Relaxed structures from a DFT study of these cases:
- cleavage on the (01-12) plane of Ru (P63/mmc)
- the (01-12) surface of Ru (P63/mmc); cut between atomic planes 0.53 Å apart

They can include metastable forms, forms that only their symmetry keeps from distorting, and reference structures, such as a clean host or a free molecule. Many lattices were held, and may come from another functional. Learned potentials proposed many of the starting structures, and made any amorphous part.

A slab (20 Ru atoms), relaxed in r2SCAN with the first 4 atoms held:
20
Lattice="2.7042 0 0 0 6.3315 0 0 0 27.2" pbc="T T F"
Ru 0 2.707 12.553
Ru 0 5.295 13.079
Ru 1.352 0.974 14.129
Ru 1.352 3.563 14.654
Ru 0 3.295 6.357
Ru 0 5.897 6.886
Ru 1.352 1.598 7.756
Ru 1.352 4.169 8.319
Ru 0 6.16 9.414
Ru 0 2.423 9.925
Ru 1.352 4.419 10.952
Ru 1.352 0.687 11.492
Ru 0 5.582 15.715
Ru 0 1.85 16.256
Ru 1.352 3.847 17.282
Ru 1.352 0.11 17.794
Ru 0 2.101 18.889
Ru 0 4.671 19.452
Ru 1.352 0.373 20.321
Ru 1.352 2.974 20.851

A slab (20 Ru atoms), relaxed in r2SCAN with the first 6 atoms held:
20
Lattice="2.7042 0 0 0 6.3315 0 0 0 28.8" pbc="T T F"
Ru 0 2.707 12.553
Ru 0 5.295 13.079
Ru 1.352 0.974 14.129
Ru 1.352 3.563 14.654
Ru 0 5.574 15.705
Ru 0 1.83 16.23
Ru 0 3.197 6.466
Ru 1.352 1.621 7.885
Ru 1.352 4.157 8.366
Ru 0 6.172 9.365
Ru 0 2.445 9.929
Ru 1.352 4.443 10.996
Ru 1.352 0.701 11.492
Ru 1.352 3.837 17.292
Ru 1.352 0.094 17.787
Ru 0 2.092 18.855
Ru 0 4.696 19.418
Ru 1.352 0.38 20.417
Ru 1.352 2.916 20.898
Ru 0 1.341 22.318

A slab (20 Ru atoms, net moment 1.9 μB), relaxed in r2SCAN with the first 4 atoms held:
20
Lattice="2.7042 0 0 0 6.3315 0 0 0 27.2" pbc="T T F"
Ru 0 2.707 12.553
Ru 0 5.295 13.079
Ru 1.352 0.974 14.129
Ru 1.352 3.563 14.654
Ru 0 3.284 6.36
Ru 0 5.889 6.884
Ru 1.352 1.59 7.771
Ru 1.352 4.162 8.322
Ru 0 6.157 9.409
Ru 0 2.419 9.933
Ru 1.352 4.416 10.954
Ru 1.352 0.684 11.492
Ru 0 5.586 15.715
Ru 0 1.853 16.253
Ru 1.352 3.85 17.274
Ru 1.352 0.113 17.799
Ru 0 2.108 18.885
Ru 0 4.679 19.436
Ru 1.352 0.381 20.323
Ru 1.352 2.986 20.847

A slab (20 Ru atoms), relaxed in r2SCAN with the first 6 atoms held:
20
Lattice="2.7042 0 0 0 6.3315 0 0 0 27.7" pbc="T T F"
Ru 0 2.707 12.028
Ru 0 5.295 12.553
Ru 1.352 0.974 13.604
Ru 1.352 3.563 14.129
Ru 0 5.574 15.18
Ru 0 1.83 15.705
Ru 0 5.877 6.393
Ru 1.352 1.532 7.346
Ru 1.352 4.182 7.816
Ru 0 6.165 8.853
Ru 0 2.428 9.407
Ru 1.352 4.422 10.444
Ru 1.352 0.693 10.985
Ru 1.352 3.844 16.748
Ru 1.352 0.115 17.289
Ru 0 2.11 18.326
Ru 0 4.704 18.88
Ru 1.352 0.355 19.916
Ru 1.352 3.005 20.386
Ru 0 4.992 21.34

A slab (40 Ru atoms), relaxed in r2SCAN with the first 12 atoms held:
40
Lattice="2.7042 0 0 0 12.6631 0 0 0 27.7" pbc="T T F"
Ru 0 2.707 12.028
Ru 0 9.038 12.028
Ru 0 5.295 12.553
Ru 0 11.627 12.553
Ru 1.352 0.974 13.604
Ru 1.352 7.306 13.604
Ru 1.352 3.563 14.129
Ru 1.352 9.894 14.129
Ru 0 5.574 15.18
Ru 0 11.905 15.18
Ru 0 1.83 15.705
Ru 0 8.162 15.705
Ru 0 5.878 6.394
Ru 0 12.209 6.394
Ru 1.352 1.531 7.346
Ru 1.352 7.863 7.346
Ru 1.352 4.181 7.817
Ru 1.352 10.512 7.817
Ru 0 6.165 8.854
Ru 0 12.497 8.854
Ru 0 2.427 9.407
Ru 0 8.759 9.407
Ru 1.352 4.422 10.444
Ru 1.352 10.753 10.444
Ru 1.352 0.692 10.985
Ru 1.352 7.024 10.985
Ru 1.352 3.845 16.748
Ru 1.352 10.176 16.748
Ru 1.352 0.115 17.289
Ru 1.352 6.447 17.289
Ru 0 2.11 18.326
Ru 0 8.442 18.326
Ru 0 4.704 18.879
Ru 0 11.035 18.879
Ru 1.352 0.356 19.916
Ru 1.352 6.688 19.916
Ru 1.352 3.006 20.387
Ru 1.352 9.338 20.387
Ru 0 4.991 21.339
Ru 0 11.322 21.339

A slab (40 Ru atoms), relaxed in r2SCAN with the first 10 atoms held:
40
Lattice="2.7042 0 0 0 12.6631 0 0 0 28.3" pbc="T T F"
Ru 0.001 2.707 12.553
Ru 0.001 9.038 12.553
Ru 0.001 5.295 13.079
Ru 0.001 11.627 13.079
Ru 1.353 0.974 14.129
Ru 1.353 7.306 14.129
Ru 1.353 3.563 14.654
Ru 1.353 9.894 14.654
Ru 0.001 5.574 15.705
Ru 0.001 11.905 15.705
Ru 0.001 3.263 6.388
Ru 0.001 5.872 6.894
Ru 0.001 12.225 6.908
Ru 1.353 1.574 7.793
Ru 1.353 7.885 7.854
Ru 1.353 4.165 8.341
Ru 1.353 10.52 8.3
Ru 0.001 6.199 9.38
Ru 0.001 12.453 9.407
Ru 0.001 2.407 9.93
Ru 0.001 8.767 9.939
Ru 1.353 4.414 10.971
Ru 1.353 10.749 10.954
Ru 1.353 0.681 11.498
Ru 1.353 7.024 11.504
Ru 0.001 1.825 16.23
Ru 0.001 8.173 16.238
Ru 1.353 3.843 17.261
Ru 1.353 10.171 17.28
Ru 1.353 0.103 17.809
Ru 1.353 6.437 17.798
Ru 0.001 2.083 18.87
Ru 0.001 8.446 18.851
Ru 0.001 4.694 19.392
Ru 0.001 11.004 19.444
Ru 1.353 0.386 20.337
Ru 1.353 6.684 20.439
Ru 1.353 9.283 20.827
Ru 1.353 3.018 20.913
Ru 0.001 4.991 21.852
